Relaxed structures from a DFT study of the gas-phase abstraction SiH(N(CH3)2)3 + H → Si(N(CH3)2)3 + H2

They can include metastable forms and fragments. Learned potentials proposed many of the starting structures.

A free molecule (6 C, 18 H, 3 N and 1 Si atoms, doublet), relaxed in ωB97X-D3(BJ):
28
pbc="F F F"
C 1.061 -1.121 -2.432
H 1.122 -2.106 -1.941
H 0.278 -1.18 -3.213
H 2.026 -0.937 -2.94
N 0.764 -0.093 -1.454
C 0.701 1.245 -2.005
H -0.101 1.331 -2.765
H 1.652 1.531 -2.494
H 0.493 1.971 -1.207
Si 0.548 -0.484 0.214
N 0.663 0.947 1.173
C 1.947 1.583 1.393
H 1.948 2.629 1.027
H 2.218 1.604 2.466
H 2.739 1.038 0.857
C -0.436 1.583 1.868
H -0.287 1.578 2.966
H -1.376 1.061 1.645
H -0.548 2.639 1.555
N -1.009 -1.197 0.463
C -1.333 -1.827 1.728
H -0.531 -1.647 2.46
H -2.273 -1.42 2.149
H -1.458 -2.922 1.626
C -1.998 -1.411 -0.573
H -2.982 -1.005 -0.269
H -1.692 -0.903 -1.498
H -2.139 -2.487 -0.797
